Relaxed point defects in Zr2V2C3 (C2/m)

Each is one defect in a periodic cell, named by the atoms that it adds and removes. Nearby atoms may have rearranged, and its site needn't be the most stable one. Unless it was free, the lattice is the bulk crystal's, which may come from another functional.

Te in place of one C atom (C26TeV18Zr18), relaxed in r2SCAN:
63
Lattice="0 -9.5253 0 -7.1479 4.7627 5.0553 -9.2096 0 -4.9809" pbc="T T T"
C -6.907 -7.893 -3.73
C -6.918 -4.763 -3.701
C -6.907 -1.632 -3.73
V -8.119 0 -3.523
V -8.135 -6.329 -3.313
V -8.135 -3.197 -3.313
V -6.313 -7.611 -1.774
V -6.313 -1.914 -1.774
V -6.492 -4.763 -1.69
V -12.007 -6.342 -1.647
V -12.007 -3.183 -1.647
V -11.985 0 -1.647
C -7.753 -6.303 -1.302
C -13.232 -4.763 -1.284
C -7.753 -3.222 -1.302
C -13.207 -1.585 -1.281
C -13.207 1.585 -1.281
Te -7.624 0 -1.181
Zr -3.932 -6.33 -0.767
Zr -9.406 -4.763 -0.771
Zr -3.932 -3.195 -0.767
Zr -14.88 -3.148 -0.819
Zr -14.869 0 -0.775
Zr -3.973 0 -0.778
Zr -14.88 3.148 -0.819
Zr -9.559 -1.724 -0.729
Zr -9.559 1.724 -0.729
C -5.426 -7.9 0.048
C -0.012 -6.345 -0.007
C -5.444 -4.763 0.038
C -0.012 -3.18 -0.007
C -5.426 -1.625 0.048
C -10.901 0 0.044
C -10.953 -6.318 0.074
C -10.953 -3.208 0.074
Zr -1.492 -7.939 0.817
Zr -12.423 -4.763 0.849
Zr -1.492 -4.763 0.834
Zr -12.414 -1.566 0.844
Zr -1.492 -1.587 0.817
Zr -12.414 1.566 0.844
Zr -6.958 -6.343 0.854
Zr -6.958 -3.183 0.854
Zr -6.827 0 1.274
C -3.133 0 1.345
C -3.13 -6.344 1.359
C -8.641 -4.763 1.373
C -3.13 -3.181 1.359
C -8.624 -1.595 1.388
C -8.624 1.595 1.388
V -4.369 -4.763 1.722
V -4.348 -1.586 1.726
V -4.348 1.586 1.726
V -9.877 -3.183 1.787
V -9.846 0 1.759
V -9.877 3.183 1.787
V -8.272 -4.763 3.334
V -8.251 -1.594 3.376
V -8.251 1.594 3.376
C -9.468 -3.181 3.763
C -9.45 0 3.753
C -9.468 3.181 3.763
C -7.162 -4.763 4.97
